Relaxed surfaces of Sr2GdOsO6 (C2/m)

Miller indices refer to the conventional cell with roughly a = 10.1 Å, b = 5.9 Å, c = 5.9 Å, beta = 124.8°. A slab's termination, or an adsorbate's site, needn't be the most stable one. Unless it was free, the lattice is the bulk crystal's, which may come from another functional.

A (100) slab (4 Gd, 24 O, 4 Os and 8 Sr atoms), relaxed in r2SCAN with the first 20 atoms held:
40
Lattice="8.2834 0 0 -0.0988 8.2828 0 0 0 22.1306" pbc="T T F"
O 4.149 1.924 8.306
O 6.31 4.111 8.306
O -0.042 6.066 8.306
O 2.119 8.253 8.306
Gd 0 0 8.704
Os 4.142 0 8.704
Os -0.049 4.141 8.704
Gd 4.092 4.141 8.704
O 6.066 0.03 9.102
O 8.227 2.217 9.102
O 1.875 4.172 9.102
O 4.036 6.358 9.102
O 3.752 0.386 10.597
O 7.844 4.527 10.597
Sr 6.211 2.048 10.729
Sr 2.02 6.189 10.729
Sr 1.96 2.156 10.792
Sr 6.052 6.297 10.792
O 4.42 3.818 10.924
O 0.229 7.959 10.924
O 7.757 0.158 6.582
O 3.563 4.285 6.581
O 0.264 3.795 6.81
O 4.357 7.933 6.811
Sr 6.268 1.978 6.893
Sr 2.087 2.241 6.874
Sr 2.087 6.115 6.896
Sr 6.19 6.388 6.871
O 6.28 0.067 12.387
O 8.189 2.003 12.382
O 2.089 4.208 12.386
O 3.999 6.145 12.382
Os 8.242 0.039 12.682
Os 4.052 4.179 12.682
Gd 4.036 0.099 12.829
Gd 8.129 4.242 12.829
O 1.822 0.137 13.046
O 3.987 2.316 13.049
O 5.915 4.279 13.047
O 8.079 6.458 13.047

A (100) slab with OH added as an adsorbate (4 Gd, 1 H, 25 O, 4 Os and 8 Sr atoms, net moment 1 μB), relaxed in r2SCAN with the first 12 atoms held:
42
Lattice="8.2834 0 0 -0.0988 8.2828 0 0 0 22.1306" pbc="T T F"
O 7.757 0.158 6.582
O 3.563 4.285 6.581
O 0.264 3.795 6.81
O 4.357 7.933 6.811
Sr 6.268 1.978 6.893
Sr 2.087 2.241 6.874
Sr 2.087 6.115 6.896
Sr 6.19 6.388 6.871
O 4.149 1.924 8.306
O 6.31 4.111 8.306
O -0.042 6.066 8.306
O 2.119 8.253 8.306
Gd 0.028 0.005 8.641
Gd 4.127 4.144 8.657
Os 8.23 4.132 8.691
Os 4.042 8.281 8.689
O 8.199 2.204 9.04
O 4.005 6.355 9.021
O 1.873 4.131 9.055
O 5.964 8.28 9.058
O 3.824 0.32 10.649
O 7.921 4.447 10.67
Sr 2.002 6.105 10.833
O 0.149 7.881 10.829
Sr 2.003 2.139 10.931
Sr 6.179 2.07 10.893
O 4.346 3.875 10.864
Sr 6.114 6.224 10.926
O 8.225 1.929 12.448
O 2.116 4.147 12.432
O 4.048 6.046 12.367
O 6.302 0.016 12.471
Os 8.164 8.257 12.615
Os 4.067 4.131 12.733
Gd 4.061 0.002 12.818
O 1.863 0.043 12.906
O 4.036 2.265 12.864
Gd 8.18 4.179 12.876
O 5.973 4.159 12.95
O 8.105 6.389 12.978
O 3.82 4.452 14.616
H 4.691 4.461 15.03

A (100) slab with O added as an adsorbate (4 Gd, 25 O, 4 Os and 8 Sr atoms, net moment 2 μB), relaxed in r2SCAN with the first 12 atoms held:
41
Lattice="8.2834 0 0 -0.0988 8.2828 0 0 0 22.1306" pbc="T T F"
O 7.757 0.158 6.582
O 3.563 4.285 6.581
O 0.264 3.795 6.81
O 4.357 7.933 6.811
Sr 6.268 1.978 6.893
Sr 2.087 2.241 6.874
Sr 2.087 6.115 6.896
Sr 6.19 6.388 6.871
O 4.149 1.924 8.306
O 6.31 4.111 8.306
O -0.042 6.066 8.306
O 2.119 8.253 8.306
Gd 4.118 4.146 8.648
Os -0.05 4.136 8.686
Gd -0.063 8.28 8.667
Os 4.039 8.273 8.685
O 8.207 2.208 9.017
O 4.001 6.347 9.036
O 5.962 8.27 9.046
O 1.872 4.141 9.065
O 3.823 0.315 10.669
O 7.914 4.447 10.662
Sr 6.255 1.954 10.806
O 4.379 3.716 10.835
Sr 1.993 2.093 10.903
Sr 1.938 6.226 10.898
Sr 6.133 6.285 10.911
O 0.045 8.045 10.899
O 8.249 1.926 12.396
O 4.032 6.07 12.429
O 6.215 8.277 12.425
O 2.126 4.16 12.451
Os 4.08 4.116 12.61
O 1.849 0.022 12.828
Gd 4.099 0.045 12.834
Os 8.251 0.01 12.846
Gd 8.159 4.155 12.831
O 5.949 4.205 12.937
O 8.169 6.402 12.867
O 4.007 2.256 12.999
O 7.96 0.28 14.502

A (100) slab with O2H added as an adsorbate (4 Gd, 1 H, 26 O, 4 Os and 8 Sr atoms, net moment 1 μB), relaxed in r2SCAN with the first 12 atoms held:
43
Lattice="8.2834 0 0 -0.0988 8.2828 0 0 0 22.1306" pbc="T T F"
O 7.757 0.158 6.582
O 3.563 4.285 6.581
O 0.264 3.795 6.81
O 4.357 7.933 6.811
Sr 6.268 1.978 6.893
Sr 2.087 2.241 6.874
Sr 2.087 6.115 6.896
Sr 6.19 6.388 6.871
O 4.149 1.924 8.306
O 6.31 4.111 8.306
O -0.042 6.066 8.306
O 2.119 8.253 8.306
Gd 0.033 0.01 8.629
Gd 4.124 4.136 8.681
Os 8.229 4.133 8.684
Os 4.041 8.28 8.695
O 8.193 2.206 9.036
O 1.868 4.135 9.045
O 4.008 6.346 9.017
O 5.97 8.274 9.055
O 3.84 0.323 10.686
O 7.924 4.487 10.659
Sr 6.163 1.998 10.829
Sr 1.972 6.141 10.763
O 0.104 7.929 10.833
Sr 2.05 2.135 10.929
O 4.257 3.601 10.865
Sr 6.109 6.284 10.873
O 4.002 6.032 12.172
O 2.116 4.188 12.422
O 6.279 0.029 12.499
O 8.187 1.963 12.468
Os 8.245 0.007 12.627
Os 4.05 4.154 12.718
Gd 8.173 4.215 12.828
O 5.904 4.279 12.832
O 1.843 0.1 12.9
Gd 3.946 8.203 12.897
O 8.108 6.42 12.977
O 3.977 2.352 13.142
O 3.777 4.8 14.591
O 4.049 6.247 14.763
H 3.896 6.285 15.716

A (100) slab with O2H added as an adsorbate (4 Gd, 1 H, 26 O, 4 Os and 8 Sr atoms, net moment 1 μB), relaxed in r2SCAN with the first 12 atoms held:
43
Lattice="8.2834 0 0 -0.0988 8.2828 0 0 0 22.1306" pbc="T T F"
O 7.757 0.158 6.582
O 3.563 4.285 6.581
O 0.264 3.795 6.81
O 4.357 7.933 6.811
Sr 6.268 1.978 6.893
Sr 2.087 2.241 6.874
Sr 2.087 6.115 6.896
Sr 6.19 6.388 6.871
O 4.149 1.924 8.306
O 6.31 4.111 8.306
O -0.042 6.066 8.306
O 2.119 8.253 8.306
Gd 0.03 0.002 8.634
Gd 4.125 4.142 8.66
Os 8.228 4.133 8.693
Os 4.045 8.28 8.692
O 8.206 2.202 9.027
O 4.015 6.348 9.027
O 6.068 0.001 9.063
O 1.87 4.145 9.058
O 3.822 0.314 10.668
O 7.866 4.414 10.676
Sr 2.051 6.19 10.819
O 0.165 7.937 10.83
Sr 2.026 2.117 10.897
Sr 6.231 2.063 10.866
O 4.358 3.798 10.873
Sr 6.12 6.259 10.928
O 2.132 4.184 12.283
O 4.091 6.077 12.387
O 6.312 0.061 12.467
O -0.003 1.933 12.466
Os 8.172 8.254 12.627
Os 4.054 4.138 12.713
Gd 4.076 0.016 12.856
Gd 8.215 4.173 12.873
O 8.054 6.376 12.944
O 1.764 8.257 12.937
O 3.89 2.244 13.036
O 5.914 4.08 12.957
H 2.77 2.727 14.386
O 3.487 4.447 14.521
O 2.519 3.502 14.955
